Relaxed surfaces of ZnIn2SnAs4 (I-42m)

Miller indices refer to the conventional cell with roughly a = 6.1 Å, c = 12.1 Å. A slab's termination, or an adsorbate's site, needn't be the most stable one. Unless it was free, the lattice is the bulk crystal's, which may come from another functional.

A (110) slab (12 As, 6 In, 3 Sn and 3 Zn atoms), relaxed in r2SCAN+rVV10 with the first 8 atoms held:
24
Lattice="7.3155 0 0 -2.4672 6.8869 0 0 0 24.9612" pbc="T T F"
Sn 0 0 11.381
As 0.099 2.62 11.381
Zn 2.424 3.443 11.381
As 2.415 5.91 11.381
As 3.591 2.622 13.393
In 3.658 0 13.487
In -1.234 3.443 13.487
As -1.3 6.065 13.58
As -0.119 2.581 6.904
As 2.378 6.129 6.904
Zn 6.961 0.25 7.649
Sn 2.103 3.669 7.623
In -1.181 3.426 9.194
As -1.288 6.057 9.201
In 1.225 6.843 9.194
As 3.645 2.584 9.396
As -0.004 2.418 15.597
Sn 2.408 3.455 15.6
As 2.57 6.076 15.597
Zn -2.352 6.806 15.727
In 3.277 0.172 17.239
In 5.792 3.744 17.239
As 3.462 2.713 17.877
As -1.486 6.196 17.967

A (102) slab (20 As, 10 In, 5 Sn and 5 Zn atoms), relaxed in r2SCAN+rVV10:
40
Lattice="5.9554 0 0 0 16.8819 0 0 0 22.9706" pbc="T T F"
As 1.474 12.563 6.918
As 1.47 4.158 7.014
As 1.372 8.526 7.04
As 1.323 0.024 7.083
In 2.681 6.391 7.718
Zn 2.607 10.558 7.67
In 2.653 14.717 7.684
Sn 2.71 2.028 7.806
As 4.51 10.573 9.209
In 0.184 12.658 9.201
In 0.11 4.215 9.332
Sn 0.116 8.479 9.323
As 4.67 14.867 9.345
Zn 0.203 16.838 9.332
As 4.69 1.971 9.449
As 4.544 6.345 9.51
In 3.081 10.595 11.402
As 1.511 16.859 11.442
As 1.643 4.304 11.488
Zn 3.055 6.34 11.485
As 1.643 8.377 11.483
As 1.511 12.703 11.529
Sn 3.141 14.781 11.485
In 3.081 2.085 11.569
As 4.544 6.335 13.46
As 4.69 10.709 13.522
Sn 0.116 4.201 13.648
In 0.11 8.465 13.639
Zn 0.203 12.724 13.639
As 4.67 14.695 13.625
In 0.184 0.022 13.77
As 4.51 2.107 13.762
Sn 2.71 10.652 15.165
Zn 2.607 2.123 15.3
In 2.681 6.289 15.253
In 2.653 14.845 15.287
As 1.372 4.154 15.931
As 1.323 12.656 15.887
As 1.47 8.523 15.956
As 1.474 0.117 16.053

A (103) slab (32 As, 16 In, 8 Sn and 8 Zn atoms), relaxed in r2SCAN+rVV10:
64
Lattice="5.9554 0 0 0 21.502 0 0 0 27.5944" pbc="T T F"
As 4.439 5.268 7.327
Sn 5.29 2.779 7.749
As 2.213 15.583 7.783
As 4.251 9.531 8.189
As 1.38 20.252 8.182
In 5.595 7.266 8.475
In 2.711 18.024 8.584
As 4.011 14.088 8.688
As 1.62 2.751 9.106
Zn 2.682 0.507 9.19
Zn 5.885 10.718 9.349
In 3.008 4.951 9.534
In 0.095 15.631 9.491
As 1.493 6.989 10.28
As 4.657 17.774 10.273
Sn 3.028 9.11 10.495
Sn 0.122 19.924 10.457
As 4.495 0.49 10.81
As 1.601 11.301 10.88
In 3.159 13.573 11.105
In 0.101 2.568 11.289
As 4.547 4.693 11.686
As 1.5 15.474 11.76
Zn 3.058 17.374 12.135
Zn 0.032 6.597 12.26
As 4.602 8.63 12.541
As 1.686 19.402 12.516
In 3.092 0.054 13.013
In 0.046 10.823 12.983
As 4.419 12.887 13.346
As 1.479 2.098 13.454
Sn 3.03 4.186 13.763
Sn 0.052 14.929 13.832
As 4.457 17.018 14.14
As 1.441 6.228 14.248
In 3.023 8.293 14.611
In 0.114 19.061 14.582
As 1.624 10.485 15.053
As 4.663 21.216 15.078
Zn 3.01 12.518 15.334
Zn 0.08 1.742 15.46
As 4.478 3.642 15.834
As 1.569 14.422 15.908
In 3.079 16.548 16.306
In 0.182 5.543 16.489
As 4.579 7.815 16.714
As 1.517 18.626 16.784
Sn 0.05 10.005 17.1
Sn 3.1 20.694 17.137
As 1.679 1.342 17.321
As 4.47 12.126 17.315
In 3.073 3.485 18.103
In 0.03 14.164 18.06
Zn 2.908 8.397 18.246
Zn 5.66 18.609 18.404
As 4.598 16.365 18.489
As 1.033 5.028 18.906
In 5.689 1.092 19.01
In 2.618 11.849 19.12
As 1.273 9.585 19.405
As 4.358 20.366 19.412
As 5.191 3.533 19.811
Sn 2.313 16.337 19.846
As 1.462 13.848 20.267

A (211) slab (16 As, 8 In, 4 Sn and 4 Zn atoms), relaxed in r2SCAN+rVV10 with the first 12 atoms held:
32
Lattice="7.3155 0 0 0.0431 11.1557 0 0 0 24.4855" pbc="T T F"
In 6.125 5.583 10.42
As 3.634 6.379 10.643
Zn 4.891 1.599 11.07
As 2.566 2.362 11.381
In 3.701 8.771 11.72
As 1.21 9.497 12.116
Sn 2.467 4.788 12.369
As 0.034 5.692 12.738
In 1.234 0.804 13.019
As 6.058 1.6 13.243
Zn 0.043 7.976 13.669
As 5.033 8.739 13.98
As 2.232 4.098 7.318
Sn 4.258 2.654 7.799
As 1.035 11.047 7.851
In 3.563 11.041 8.261
As 7.225 7.076 8.523
Zn 2.041 5.989 8.837
In 1.196 2.298 9.048
As 6.081 3.132 9.554
Sn 0.186 9.37 9.7
As 5.09 10.4 10.213
In 6.181 3.943 14.449
As 3.581 4.743 14.763
Sn 5.025 0.05 14.999
In 3.176 7.337 15.2
As 2.598 0.888 15.313
Zn 1.956 3.187 15.786
As 0.837 7.835 16.083
In 0.944 10.387 16.348
As 7.11 3.222 16.825
As 6.332 0.871 17.189

A (101) slab (36 As, 18 In, 9 Sn and 9 Zn atoms), relaxed in r2SCAN+rVV10 with the first 36 atoms held:
72
Lattice="7.3155 0 0 -0.0431 16.3193 0 0 0 30.972" pbc="T T F"
In 3.658 4.89 11.806
In 6.082 10.33 11.806
In 1.191 15.77 11.806
As 7.217 1.602 12.501
As 2.325 7.042 12.501
As 4.75 12.481 12.501
Zn 4.891 1.08 13.139
Zn 0 6.52 13.139
Zn 2.424 11.96 13.139
As 3.724 3.158 13.777
As 6.148 8.598 13.777
As 1.257 14.038 13.777
In 1.234 2.71 14.472
In 3.658 8.15 14.472
In 6.082 13.59 14.472
As 0.009 4.958 15.049
As 2.433 10.398 15.049
As 4.857 15.838 15.049
Sn 4.891 4.34 15.805
Sn 0 9.78 15.805
Sn 2.424 15.22 15.805
As 1.3 1.123 16.561
As 3.724 6.563 16.561
As 6.148 12.002 16.561
In 6.125 0.531 17.138
In 1.234 5.97 17.138
In 3.658 11.41 17.138
As 4.793 2.682 17.833
As 7.217 8.122 17.833
As 2.325 13.562 17.833
Zn 2.467 2.161 18.471
Zn 4.891 7.6 18.471
Zn 0 13.04 18.471
As 1.3 4.238 19.108
As 3.724 9.678 19.108
As 6.148 15.118 19.108
As 2.632 15.988 7.341
As 3.494 13.801 8.129
As 6.392 2.237 8.153
Zn 0.531 0.276 8.31
As 1.351 7.816 8.266
Zn 2.003 5.643 8.788
In 4.029 1.307 8.91
In 1.512 12.814 9.497
In 6.428 7.396 9.573
As 4.899 9.487 9.56
As 2.567 3.595 9.741
As 7.127 14.745 9.761
Sn 0.025 3.14 10.386
Sn 2.569 8.692 10.457
Sn 4.687 14.211 10.516
As 6.188 5.402 11.216
As 1.296 10.882 11.221
As 3.712 0.149 11.282
In 6.16 3.805 19.823
In 3.638 14.727 19.789
In 1.314 9.006 19.938
As -0.029 11.352 20.284
As 2.374 0.635 20.448
As 4.918 6.055 20.364
Sn 7.186 0.126 21.164
Sn 2.532 5.27 21.188
Sn 4.881 10.668 21.236
In 3.576 2.565 21.79
As 3.578 12.945 21.799
As 6.19 2.383 22.083
In 6.19 7.515 22.148
In 0.961 12.861 22.113
As 1.495 7.502 22.179
Zn 5.292 14.024 22.926
As 5.129 9.465 23.428
As 0.054 14.952 23.39
